Relaxed structures from a DFT study of Sb on Si's site at the coherent twin boundary on (111) in Si (Fd-3m)

They can include metastable forms, forms that only their symmetry keeps from distorting, and reference structures, such as a clean host or a free molecule. Many lattices were held, and may come from another functional. Learned potentials proposed many of the starting structures, and made any amorphous part.

A periodic cell with the fault and a point defect at one site (1 Sb and 287 Si atoms, charge +1), relaxed in r2SCAN:
288
Lattice="11.54 -6.6626 0 0 13.3252 0 0 0 37.7229" pbc="T T T"
Si 9.614 -3.331 2.328
Si 3.846 -0.04 2.298
Si 7.7 -0.004 2.326
Si 11.538 0.001 2.328
Si 9.619 3.332 2.328
Si 1.888 3.351 2.298
Si 5.804 3.351 2.298
Si 3.846 6.671 2.326
Si 7.695 6.664 2.328
Si 11.533 6.659 2.326
Si 1.922 9.991 2.328
Si 5.77 9.991 2.328
Si 3.846 2.221 2.916
Si 7.693 -4.442 3.118
Si 11.533 -4.449 3.114
Si 5.78 -1.113 3.114
Si 9.621 -1.113 3.12
Si 7.7 2.213 3.114
Si 9.613 5.55 3.12
Si 1.926 5.562 3.114
Si 5.767 5.562 3.114
Si 0 8.883 3.118
Si 3.846 8.888 3.12
Si 1.913 12.213 3.114
Si 7.693 -4.442 5.474
Si 11.493 -4.432 5.471
Si 5.784 -1.156 5.47
Si 9.618 -1.112 5.475
Sb 3.846 2.221 5.477
Si 7.74 2.231 5.471
Si 1.891 5.587 5.471
Si 5.802 5.587 5.47
Si 9.614 5.551 5.475
Si 0 8.883 5.474
Si 3.846 8.885 5.475
Si 1.908 12.169 5.471
Si 7.711 -2.236 6.274
Si 11.536 -2.219 6.279
Si 1.76 1.016 6.337
Si 5.934 1.016 6.337
Si 9.639 1.102 6.274
Si 7.697 4.444 6.279
Si 11.521 4.426 6.274
Si 3.846 4.631 6.337
Si 1.919 7.796 6.274
Si 5.774 7.796 6.274
Si 9.594 7.765 6.274
Si 3.846 11.099 6.279
Si 7.694 -2.224 8.628
Si 11.533 -2.217 8.63
Si 9.619 1.11 8.628
Si 7.699 4.445 8.63
Si 11.538 4.438 8.628
Si 1.921 7.775 8.628
Si 5.771 7.775 8.628
Si 9.613 7.773 8.628
Si 3.846 11.096 8.63
Si 1.908 1.101 8.672
Si 5.784 1.101 8.672
Si 3.846 4.459 8.672
Si 5.773 -3.332 9.42
Si 9.615 -3.334 9.42
Si 3.846 -0.012 9.42
Si 7.711 -0.011 9.437
Si 1.913 3.336 9.42
Si 5.779 3.336 9.421
Si 9.618 3.328 9.42
Si 0.001 6.665 9.42
Si 3.846 6.683 9.437
Si 7.692 6.665 9.42
Si 11.521 6.652 9.437
Si 1.92 9.993 9.42
Si 5.771 -3.331 11.794
Si 9.617 -3.333 11.794
Si 3.846 -0.002 11.796
Si 7.7 -0.005 11.806
Si 1.922 3.331 11.796
Si 5.77 3.331 11.796
Si 9.616 3.329 11.794
Si 0.001 6.662 11.794
Si 3.846 6.67 11.806
Si 7.692 6.662 11.794
Si 11.533 6.658 11.806
Si 1.922 9.994 11.794
Si 7.694 -2.226 12.585
Si 11.538 -2.221 12.58
Si 1.921 1.109 12.58
Si 5.771 1.109 12.58
Si 9.62 1.11 12.585
Si 3.846 4.443 12.58
Si 7.694 4.442 12.581
Si 11.538 4.437 12.585
Si 1.92 7.775 12.585
Si 5.772 7.775 12.585
Si 9.612 7.773 12.585
Si 3.846 11.102 12.58
Si 9.615 -5.552 14.937
Si 3.847 -2.221 14.933
Si 7.694 -2.223 14.937
Si 1.923 1.11 14.933
Si 5.77 1.11 14.933
Si 9.618 1.11 14.937
Si 0 4.441 14.933
Si 3.847 4.441 14.933
Si 7.693 4.441 14.933
Si 1.922 7.774 14.937
Si 5.771 7.774 14.937
Si -0.001 11.102 14.937
Si 7.693 -4.442 15.721
Si 1.923 -1.111 15.715
Si 5.77 -1.111 15.715
Si 9.617 -1.111 15.716
Si 0 2.22 15.715
Si 3.846 2.22 15.715
Si 7.693 2.22 15.715
Si 1.923 5.552 15.715
Si 5.77 5.552 15.715
Si 9.616 5.551 15.716
Si 0 8.883 15.721
Si 3.846 8.883 15.716
Si 7.693 -4.442 18.073
Si 1.923 -1.111 18.07
Si 5.77 -1.111 18.07
Si 9.617 -1.111 18.07
Si 0 2.22 18.07
Si 3.847 2.22 18.069
Si 7.693 2.22 18.07
Si 1.923 5.551 18.07
Si 5.77 5.551 18.07
Si 9.616 5.551 18.07
Si 0 8.883 18.073
Si 3.847 8.883 18.07
Si 5.769 -3.331 18.853
Si 9.617 -3.332 18.853
Si 0 -0.001 18.852
Si 3.846 0 18.852
Si 7.693 -0.001 18.852
Si 1.923 3.331 18.852
Si 5.77 3.331 18.852
Si 9.616 3.331 18.853
Si 0 6.661 18.853
Si 3.846 6.662 18.852
Si 7.693 6.661 18.853
Si 1.923 9.994 18.853
Si 5.77 -3.332 21.207
Si 9.617 -3.332 21.207
Si 0 -0.001 21.206
Si 3.847 0 21.206
Si 7.693 -0.001 21.206
Si 1.923 3.331 21.206
Si 5.77 3.331 21.206
Si 9.616 3.331 21.207
Si 0 6.662 21.207
Si 3.847 6.662 21.206
Si 7.693 6.662 21.207
Si 1.924 9.994 21.207
Si 9.617 -5.553 21.989
Si 3.847 -2.221 21.989
Si 7.693 -2.221 21.989
Si 1.923 1.11 21.988
Si 5.77 1.11 21.988
Si 9.616 1.11 21.989
Si 0 4.441 21.989
Si 3.847 4.441 21.988
Si 7.693 4.441 21.989
Si 1.923 7.772 21.989
Si 5.77 7.772 21.989
Si 0 11.104 21.989
Si 9.617 -5.553 24.343
Si 3.847 -2.221 24.343
Si 7.693 -2.221 24.343
Si 1.923 1.11 24.343
Si 5.77 1.11 24.343
Si 9.617 1.11 24.343
Si 0 4.441 24.343
Si 3.847 4.441 24.343
Si 7.693 4.441 24.343
Si 1.924 7.773 24.343
Si 5.77 7.773 24.343
Si 0 11.104 24.343
Si 7.693 -4.442 25.124
Si 1.923 -1.111 25.124
Si 5.77 -1.111 25.124
Si 9.617 -1.111 25.124
Si 0 2.22 25.124
Si 3.847 2.22 25.124
Si 7.693 2.22 25.124
Si 1.923 5.552 25.124
Si 5.77 5.552 25.124
Si 9.617 5.552 25.124
Si 0 8.883 25.124
Si 3.847 8.883 25.124
Si 7.694 -4.442 27.476
Si 1.924 -1.111 27.476
Si 5.77 -1.111 27.476
Si 9.617 -1.111 27.476
Si 0 2.221 27.476
Si 3.847 2.221 27.476
Si 7.694 2.221 27.476
Si 1.923 5.552 27.476
Si 5.771 5.552 27.476
Si 9.617 5.552 27.476
Si 0 8.883 27.476
Si 3.847 8.883 27.476
Si 5.77 -3.332 28.262
Si 9.617 -3.332 28.262
Si 0.001 0 28.261
Si 3.847 0 28.262
Si 7.693 0 28.26
Si 1.924 3.331 28.262
Si 5.77 3.331 28.262
Si 9.617 3.331 28.262
Si 0 6.662 28.262
Si 3.847 6.662 28.26
Si 7.694 6.662 28.262
Si 1.923 9.993 28.262
Si 5.77 -3.332 30.635
Si 9.616 -3.331 30.635
Si 0.001 0 30.633
Si 3.847 0 30.635
Si 7.692 0 30.633
Si 1.923 3.331 30.635
Si 5.77 3.331 30.635
Si 9.617 3.331 30.635
Si 0 6.663 30.635
Si 3.847 6.661 30.633
Si 7.694 6.663 30.635
Si 1.923 9.993 30.635
Si 7.694 -4.442 31.421
Si 1.923 -1.111 31.419
Si 5.771 -1.111 31.419
Si 9.615 -1.11 31.418
Si 0 2.221 31.419
Si 3.847 2.221 31.421
Si 7.694 2.221 31.419
Si 1.924 5.552 31.419
Si 5.77 5.552 31.419
Si 9.619 5.553 31.418
Si 0 8.883 31.421
Si 3.847 8.881 31.418
Si 7.693 -4.442 33.773
Si 11.539 -4.442 33.771
Si 5.77 -1.112 33.771
Si 9.613 -1.109 33.769
Si 3.847 2.221 33.773
Si 7.694 2.221 33.771
Si 1.922 5.553 33.771
Si 5.771 5.553 33.771
Si 9.62 5.554 33.769
Si 0 8.883 33.773
Si 3.846 8.88 33.769
Si 1.923 12.213 33.771
Si 11.536 -2.219 34.547
Si 7.697 4.444 34.547
Si 3.847 11.1 34.547
Si 9.616 -5.552 34.555
Si 7.693 -2.221 34.555
Si 1.922 1.11 34.553
Si 5.771 1.11 34.553
Si 9.617 1.11 34.555
Si 3.847 4.443 34.553
Si 1.923 7.773 34.555
Si 5.77 7.773 34.555
Si 0 11.104 34.555
Si 9.616 -5.551 36.91
Si 7.693 -2.222 36.91
Si 11.53 -2.215 36.898
Si 1.919 1.108 36.907
Si 5.773 1.108 36.907
Si 9.617 1.111 36.91
Si 3.846 4.446 36.907
Si 7.703 4.447 36.898
Si 1.922 7.773 36.91
Si 5.771 7.773 36.91
Si 0 11.103 36.91
Si 3.846 11.093 36.898
Si 5.77 -3.332 37.695
Si 9.616 -3.331 37.695
Si 3.847 -0.012 37.67
Si 7.696 -0.001 37.694
Si 1.913 3.337 37.67
Si 5.78 3.337 37.67
Si 9.617 3.331 37.695
Si 0 6.663 37.695
Si 3.847 6.665 37.694
Si 7.693 6.663 37.695
Si 11.538 6.661 37.694
Si 1.923 9.993 37.695

A periodic cell with the fault and a point defect at one site (1 Sb and 287 Si atoms, charge +1), relaxed in r2SCAN:
288
Lattice="11.54 -6.6626 0 0 13.3252 0 0 0 37.7229" pbc="T T T"
Si 9.594 -3.324 2.331
Si 3.848 -0.189 2.269
Si 7.698 -0.003 2.327
Si 11.522 0.015 2.331
Si 9.639 3.339 2.33
Si 1.76 3.426 2.268
Si 5.934 3.426 2.268
Si 3.847 6.668 2.327
Si 7.712 6.677 2.33
Si 11.536 6.66 2.327
Si 1.919 9.97 2.331
Si 5.775 9.97 2.331
Si 11.494 -4.452 3.134
Si 7.694 -4.442 3.131
Si 5.803 -1.146 3.134
Si 9.616 -1.111 3.129
Sb 3.847 2.221 3.128
Si 7.741 2.211 3.134
Si 1.909 5.598 3.134
Si 5.785 5.597 3.134
Si 9.619 5.553 3.129
Si 0 8.883 3.131
Si 3.847 8.882 3.129
Si 1.892 12.179 3.134
Si 7.694 -4.442 5.486
Si 11.534 -4.435 5.491
Si 5.768 -1.12 5.491
Si 9.613 -1.109 5.484
Si 7.701 2.228 5.491
Si 1.914 5.554 5.491
Si 5.781 5.554 5.49
Si 9.621 5.554 5.484
Si 0.001 8.883 5.486
Si 3.847 8.878 5.484
Si 1.927 12.205 5.49
Si 3.848 2.221 5.688
Si 7.696 -2.223 6.276
Si 11.534 -2.217 6.278
Si 1.89 1.091 6.306
Si 5.806 1.09 6.306
Si 9.62 1.109 6.276
Si 7.701 4.445 6.278
Si 3.848 4.481 6.306
Si 1.923 7.776 6.276
Si 5.771 7.776 6.276
Si 9.615 7.772 6.276
Si -0.001 11.103 6.276
Si 3.848 11.096 6.278
Si 9.617 -5.553 8.63
Si 7.694 -2.222 8.63
Si 11.538 -2.22 8.631
Si 9.618 1.11 8.63
Si 7.697 4.443 8.631
Si 1.923 7.773 8.63
Si 5.771 7.773 8.63
Si 0 11.103 8.63
Si 3.847 11.101 8.631
Si 1.913 1.104 8.654
Si 5.782 1.104 8.655
Si 3.848 4.454 8.654
Si 5.772 -3.332 9.418
Si 9.616 -3.333 9.418
Si 3.848 -0.004 9.42
Si 7.705 -0.007 9.43
Si 1.921 3.333 9.42
Si 5.775 3.333 9.421
Si 9.619 3.33 9.418
Si 0.001 6.663 9.418
Si 3.847 6.674 9.43
Si 7.694 6.664 9.418
Si 11.531 6.656 9.43
Si 1.923 9.993 9.418
Si 5.771 -3.332 11.792
Si 9.617 -3.332 11.792
Si 3.848 -0.002 11.794
Si 7.698 -0.003 11.8
Si 1.923 3.332 11.794
Si 5.772 3.332 11.794
Si 9.618 3.331 11.792
Si 0.001 6.662 11.792
Si 3.847 6.666 11.8
Si 7.694 6.663 11.792
Si 11.537 6.66 11.8
Si 1.924 9.993 11.792
Si 9.615 -5.552 12.581
Si 7.694 -2.224 12.581
Si 1.923 1.11 12.578
Si 5.771 1.109 12.578
Si 9.619 1.111 12.581
Si -0.001 4.442 12.579
Si 3.847 4.442 12.578
Si 7.695 4.442 12.579
Si 1.922 7.774 12.581
Si 5.772 7.774 12.581
Si 0.001 11.102 12.581
Si 3.847 11.102 12.579
Si 9.616 -5.552 14.933
Si 3.847 -2.222 14.931
Si 7.694 -2.222 14.933
Si 1.924 1.11 14.931
Si 5.771 1.11 14.931
Si 9.618 1.111 14.933
Si 0 4.442 14.931
Si 3.847 4.441 14.931
Si 7.695 4.442 14.931
Si 1.923 7.773 14.933
Si 5.772 7.773 14.933
Si 0.001 11.103 14.933
Si 7.694 -4.442 15.716
Si 1.924 -1.111 15.713
Si 5.77 -1.111 15.713
Si 9.617 -1.111 15.713
Si 0.001 2.221 15.713
Si 3.847 2.22 15.713
Si 7.694 2.221 15.713
Si 1.923 5.551 15.713
Si 5.771 5.551 15.713
Si 9.618 5.552 15.714
Si 0 8.883 15.716
Si 3.847 8.882 15.714
Si 7.693 -4.442 18.07
Si 1.924 -1.111 18.067
Si 5.77 -1.111 18.067
Si 9.617 -1.111 18.068
Si 0 2.221 18.067
Si 3.847 2.221 18.067
Si 7.694 2.221 18.067
Si 1.923 5.552 18.067
Si 5.77 5.552 18.067
Si 9.617 5.552 18.068
Si 0 8.883 18.07
Si 3.847 8.883 18.068
Si 0 0 18.85
Si 3.847 0 18.849
Si 7.693 0 18.849
Si 1.923 3.331 18.849
Si 5.77 3.331 18.849
Si 3.847 6.662 18.85
Si 5.77 -3.331 18.85
Si 9.617 -3.332 18.85
Si 9.616 3.331 18.85
Si 0 6.662 18.85
Si 7.693 6.662 18.85
Si 1.924 9.994 18.85
Si 5.769 -3.331 21.204
Si 9.616 -3.331 21.204
Si -0.001 0 21.204
Si 3.846 0 21.203
Si 7.693 0 21.204
Si 1.923 3.331 21.204
Si 5.77 3.331 21.204
Si 9.616 3.331 21.204
Si 0 6.662 21.204
Si 3.846 6.663 21.204
Si 7.693 6.662 21.204
Si 1.923 9.994 21.204
Si 9.616 -5.552 21.986
Si 3.846 -2.221 21.986
Si 7.693 -2.221 21.986
Si 1.923 1.11 21.986
Si 5.77 1.11 21.986
Si 9.616 1.11 21.986
Si 0 4.441 21.986
Si 3.846 4.442 21.986
Si 7.693 4.442 21.986
Si 1.923 7.773 21.986
Si 5.769 7.773 21.986
Si -0.001 11.104 21.986
Si 9.616 -5.552 24.34
Si 3.846 -2.22 24.34
Si 7.693 -2.221 24.34
Si 1.923 1.111 24.34
Si 5.769 1.111 24.34
Si 9.616 1.11 24.34
Si 0 4.442 24.34
Si 3.846 4.442 24.34
Si 7.692 4.442 24.34
Si 11.539 4.442 24.34
Si 1.923 7.773 24.34
Si 5.769 7.773 24.34
Si 7.692 -4.442 25.122
Si 1.922 -1.11 25.121
Si 5.769 -1.111 25.121
Si 9.616 -1.111 25.122
Si -0.001 2.221 25.121
Si 3.846 2.221 25.121
Si 7.692 2.221 25.121
Si 1.922 5.552 25.121
Si 5.769 5.552 25.121
Si 9.615 5.552 25.122
Si -0.001 8.883 25.122
Si 3.846 8.884 25.122
Si 7.692 -4.441 27.474
Si 1.923 -1.11 27.473
Si 5.769 -1.11 27.473
Si 9.617 -1.111 27.474
Si 0 2.221 27.473
Si 3.846 2.221 27.474
Si 7.692 2.221 27.473
Si 1.923 5.552 27.473
Si 5.769 5.552 27.473
Si 9.615 5.552 27.474
Si -0.001 8.884 27.474
Si 3.846 8.885 27.474
Si 11.539 -6.663 28.257
Si 5.769 -3.331 28.259
Si 9.616 -3.332 28.259
Si 3.846 0 28.26
Si 7.692 0 28.257
Si 1.922 3.331 28.26
Si 5.769 3.331 28.26
Si 9.615 3.331 28.259
Si -0.001 6.663 28.259
Si 3.845 6.663 28.257
Si 7.691 6.663 28.259
Si 1.922 9.995 28.259
Si 5.769 -3.331 30.632
Si 9.616 -3.332 30.632
Si 0 0 30.629
Si 3.846 0 30.633
Si 7.692 0 30.629
Si 1.923 3.331 30.633
Si 5.769 3.331 30.633
Si 9.615 3.331 30.632
Si -0.001 6.663 30.632
Si 3.846 6.662 30.629
Si 7.692 6.663 30.632
Si 1.922 9.994 30.632
Si 7.693 -4.441 31.418
Si 1.922 -1.109 31.417
Si 5.77 -1.109 31.417
Si 9.614 -1.109 31.414
Si 0 2.22 31.417
Si 3.846 2.221 31.42
Si 7.692 2.22 31.417
Si 1.923 5.553 31.417
Si 5.768 5.552 31.417
Si 9.617 5.553 31.414
Si -0.001 8.884 31.418
Si 3.846 8.882 31.414
Si 7.693 -4.442 33.771
Si 11.538 -4.442 33.769
Si 5.77 -1.112 33.769
Si 9.611 -1.108 33.764
Si 3.846 2.221 33.773
Si 7.694 2.221 33.769
Si 1.922 5.554 33.769
Si 5.77 5.553 33.769
Si 9.621 5.555 33.764
Si -0.001 8.884 33.771
Si 3.846 8.877 33.764
Si 1.922 12.213 33.769
Si 11.533 -2.217 34.54
Si 7.699 4.445 34.54
Si 3.846 11.097 34.54
Si 9.616 -5.552 34.554
Si 7.692 -2.221 34.554
Si 1.922 1.11 34.552
Si 5.77 1.11 34.552
Si 9.616 1.111 34.554
Si 3.846 4.443 34.552
Si 1.922 7.773 34.554
Si 5.77 7.773 34.554
Si 0 11.104 34.554
Si 9.614 -5.551 36.908
Si 7.693 -2.224 36.908
Si 11.522 -2.211 36.891
Si 1.913 1.105 36.908
Si 5.78 1.104 36.909
Si 9.618 1.112 36.908
Si 3.847 4.453 36.909
Si 7.711 4.452 36.891
Si 1.92 7.774 36.908
Si 5.772 7.774 36.908
Si 0 11.102 36.908
Si 3.846 11.083 36.891
Si 5.772 -3.333 37.697
Si 9.614 -3.332 37.697
Si 3.847 -0.018 37.653
Si 7.701 -0.005 37.696
Si 1.908 3.34 37.653
Si 5.785 3.34 37.653
Si 9.619 3.33 37.697
Si -0.001 6.665 37.697
Si 3.846 6.671 37.696
Si 7.693 6.665 37.697
Si 11.533 6.659 37.696
Si 1.921 9.993 37.697

A periodic cell with the fault and a point defect at one site (1 Sb and 287 Si atoms, charge +1), relaxed in r2SCAN:
288
Lattice="11.54 -6.6626 0 0 13.3252 0 0 0 37.7229" pbc="T T T"
Si 5.766 -3.329 2.344
Si 7.693 -0.001 2.346
Si 5.774 3.333 2.345
Si 0 6.657 2.345
Si 3.847 6.662 2.346
Si 9.607 -3.33 2.35
Si 3.854 0.007 2.35
Si 1.933 3.333 2.35
Si 9.62 3.321 2.35
Si 7.687 6.669 2.351
Si 1.92 9.984 2.35
Si 0 -0.001 2.548
Si 7.686 -4.438 3.138
Si 5.773 -1.112 3.136
Si 9.616 -1.108 3.137
Si 3.854 2.224 3.138
Si 7.692 2.219 3.137
Si 1.924 5.554 3.137
Si 5.768 5.551 3.137
Si 0 8.875 3.138
Si 3.849 8.881 3.137
Si 1.958 -1.131 3.166
Si 0 2.26 3.166
Si 9.582 5.532 3.167
Si 7.691 -4.442 5.494
Si 1.935 -1.118 5.517
Si 5.771 -1.112 5.492
Si 9.616 -1.111 5.492
Si 0 2.233 5.517
Si 3.849 2.221 5.493
Si 7.693 2.219 5.492
Si 9.605 5.545 5.518
Si 1.924 5.551 5.492
Si 5.769 5.551 5.492
Si 0 8.88 5.493
Si 3.847 8.881 5.492
Si 9.613 -5.551 6.279
Si 3.857 -2.228 6.289
Si 7.694 -2.221 6.277
Si 1.927 1.111 6.279
Si 5.771 1.108 6.277
Si 9.616 1.109 6.277
Si 3.846 4.442 6.277
Si 7.683 4.434 6.289
Si 0 4.453 6.289
Si 1.924 7.772 6.277
Si 5.769 7.771 6.277
Si 0 11.099 6.279
Si 7.693 -2.222 8.63
Si 1.925 1.11 8.632
Si 5.77 1.109 8.63
Si 9.616 1.109 8.63
Si 0 4.445 8.638
Si 3.847 4.441 8.63
Si 7.689 4.438 8.638
Si 1.923 7.771 8.63
Si 5.77 7.772 8.63
Si 9.615 7.772 8.632
Si 0 11.102 8.632
Si 3.85 11.101 8.638
Si 5.773 -3.334 9.42
Si 9.616 -3.331 9.417
Si 0 -0.001 9.415
Si 3.848 -0.001 9.417
Si 7.693 -0.001 9.416
Si 1.924 3.331 9.417
Si 5.767 3.328 9.42
Si 9.616 3.329 9.417
Si 0 6.665 9.42
Si 3.847 6.661 9.416
Si 7.692 6.661 9.417
Si 1.924 9.992 9.417
Si 5.771 -3.333 11.792
Si 9.616 -3.332 11.79
Si 0 -0.001 11.788
Si 3.847 -0.001 11.79
Si 7.694 -0.001 11.789
Si 1.924 3.33 11.79
Si 5.769 3.33 11.793
Si 9.617 3.33 11.79
Si 0 6.662 11.793
Si 3.847 6.662 11.79
Si 7.693 6.662 11.79
Si 1.924 9.992 11.79
Si 9.617 -5.554 12.575
Si 3.847 -2.222 12.575
Si 7.694 -2.222 12.576
Si 1.923 1.109 12.575
Si 5.77 1.109 12.576
Si 9.616 1.109 12.576
Si 0 4.44 12.575
Si 3.846 4.441 12.576
Si 7.693 4.441 12.575
Si 1.924 7.772 12.576
Si 5.77 7.771 12.576
Si 0 11.103 12.575
Si 9.617 -5.553 14.927
Si 3.847 -2.222 14.928
Si 7.694 -2.221 14.928
Si 1.924 1.11 14.927
Si 5.771 1.11 14.928
Si 9.617 1.11 14.928
Si 0 4.441 14.928
Si 3.847 4.441 14.928
Si 7.694 4.441 14.928
Si 1.924 7.772 14.928
Si 5.77 7.772 14.928
Si 0.001 11.104 14.927
Si 7.694 -4.443 15.709
Si 1.923 -1.111 15.709
Si 5.77 -1.111 15.71
Si 9.617 -1.111 15.71
Si 0 2.22 15.709
Si 3.847 2.22 15.709
Si 7.694 2.22 15.71
Si 1.923 5.551 15.71
Si 5.771 5.551 15.71
Si 9.617 5.552 15.709
Si 0 8.883 15.709
Si 3.847 8.883 15.71
Si 7.694 -4.442 18.063
Si 1.924 -1.11 18.063
Si 5.77 -1.11 18.064
Si 9.617 -1.11 18.064
Si 0.001 2.221 18.063
Si 3.847 2.221 18.063
Si 7.694 2.221 18.064
Si 1.924 5.552 18.064
Si 5.771 5.552 18.064
Si 9.617 5.552 18.063
Si 0.001 8.883 18.063
Si 3.847 8.884 18.064
Si 5.77 -3.331 18.846
Si 9.617 -3.332 18.846
Si 0 0 18.845
Si 3.847 0 18.845
Si 7.694 0 18.846
Si 1.924 3.331 18.846
Si 5.77 3.331 18.846
Si 9.617 3.331 18.845
Si 0 6.662 18.846
Si 3.847 6.663 18.846
Si 7.694 6.663 18.845
Si 1.924 9.994 18.845
Si 5.77 -3.33 21.2
Si 9.617 -3.331 21.2
Si 0.001 0.001 21.2
Si 3.847 0.001 21.2
Si 7.694 0.001 21.2
Si 1.924 3.332 21.2
Si 5.771 3.332 21.2
Si 9.617 3.332 21.2
Si 0.001 6.663 21.2
Si 3.847 6.663 21.2
Si 7.694 6.663 21.2
Si 1.924 9.995 21.2
Si 9.617 -5.551 21.982
Si 3.847 -2.22 21.982
Si 7.694 -2.22 21.982
Si 1.924 1.111 21.982
Si 5.77 1.111 21.982
Si 9.617 1.111 21.982
Si 0 4.442 21.982
Si 3.847 4.442 21.982
Si 7.694 4.442 21.982
Si 1.924 7.774 21.982
Si 5.77 7.774 21.982
Si 0 11.105 21.982
Si 9.617 -5.551 24.336
Si 3.847 -2.219 24.336
Si 7.694 -2.22 24.335
Si 1.924 1.112 24.336
Si 5.77 1.112 24.335
Si 9.617 1.112 24.335
Si 0 4.443 24.336
Si 3.847 4.443 24.335
Si 7.694 4.443 24.336
Si 1.923 7.775 24.335
Si 5.771 7.775 24.335
Si 0 11.106 24.336
Si 7.694 -4.44 25.118
Si 1.924 -1.109 25.118
Si 5.77 -1.109 25.117
Si 9.616 -1.109 25.117
Si 0 2.222 25.118
Si 3.847 2.222 25.118
Si 7.694 2.222 25.116
Si 1.924 5.554 25.117
Si 5.77 5.554 25.117
Si 9.617 5.554 25.118
Si 0 8.885 25.118
Si 3.847 8.885 25.116
Si 7.694 -4.439 27.47
Si 1.924 -1.108 27.471
Si 5.771 -1.107 27.468
Si 9.616 -1.109 27.468
Si 0.001 2.223 27.471
Si 3.847 2.223 27.47
Si 7.695 2.223 27.468
Si 1.925 5.554 27.468
Si 5.77 5.555 27.468
Si 9.618 5.555 27.47
Si 0.001 8.886 27.47
Si 3.846 8.885 27.468
Si 5.769 -3.328 28.252
Si 9.617 -3.329 28.255
Si 0 0.002 28.258
Si 3.847 0.002 28.255
Si 7.694 0.002 28.256
Si 1.924 3.334 28.255
Si 5.772 3.334 28.252
Si 9.617 3.334 28.255
Si 0 6.663 28.251
Si 3.847 6.665 28.256
Si 7.693 6.664 28.255
Si 1.924 9.996 28.255
Si 5.765 -3.326 30.623
Si 9.616 -3.328 30.628
Si 0 0.002 30.632
Si 3.849 0.002 30.629
Si 7.694 0.002 30.629
Si 1.925 3.334 30.629
Si 5.776 3.336 30.623
Si 9.616 3.332 30.628
Si 0 6.658 30.623
Si 3.847 6.665 30.629
Si 7.692 6.665 30.628
Si 1.924 9.994 30.628
Si 7.687 -4.436 31.404
Si 1.925 -1.109 31.415
Si 5.771 -1.108 31.416
Si 9.617 -1.109 31.416
Si 0 2.224 31.415
Si 3.854 2.227 31.404
Si 7.694 2.223 31.416
Si 1.924 5.554 31.416
Si 5.77 5.555 31.416
Si 9.616 5.554 31.415
Si 0 8.878 31.403
Si 3.847 8.885 31.416
Si 7.675 -4.43 33.751
Si 1.933 -1.116 33.769
Si 5.772 -1.108 33.769
Si 9.614 -1.109 33.769
Si 0 2.233 33.769
Si 3.865 2.232 33.752
Si 7.694 2.219 33.769
Si 9.607 5.547 33.769
Si 1.926 5.554 33.769
Si 5.768 5.555 33.769
Si 0 8.863 33.751
Si 3.846 8.882 33.769
Si 9.601 -5.542 34.512
Si 1.939 1.12 34.513
Si 0 11.088 34.513
Si 3.854 -2.224 34.556
Si 7.693 -2.217 34.557
Si 5.773 1.111 34.557
Si 9.615 1.11 34.557
Si 3.848 4.446 34.557
Si 7.687 4.439 34.556
Si 0 4.451 34.556
Si 1.926 7.772 34.557
Si 5.768 7.774 34.557
Si 9.453 -5.458 36.851
Si 3.851 -2.223 36.91
Si 7.675 -2.206 36.913
Si 5.793 1.119 36.913
Si 9.612 1.087 36.913
Si 2.087 1.205 36.851
Si 0 4.447 36.91
Si 7.69 4.44 36.91
Si 3.865 4.457 36.913
Si 1.928 7.75 36.913
Si 5.747 7.781 36.913
Si 0 10.915 36.851
Si 5.769 -3.33 37.712
Si 9.603 -3.286 37.717
Sb 0 0 37.71
Si 3.894 -0.01 37.716
Si 7.693 0 37.713
Si 5.772 3.333 37.712
Si 9.585 3.296 37.716
Si 1.938 3.377 37.716
Si 0 6.661 37.712
Si 3.847 6.663 37.713
Si 7.647 6.653 37.717
Si 1.955 9.959 37.717
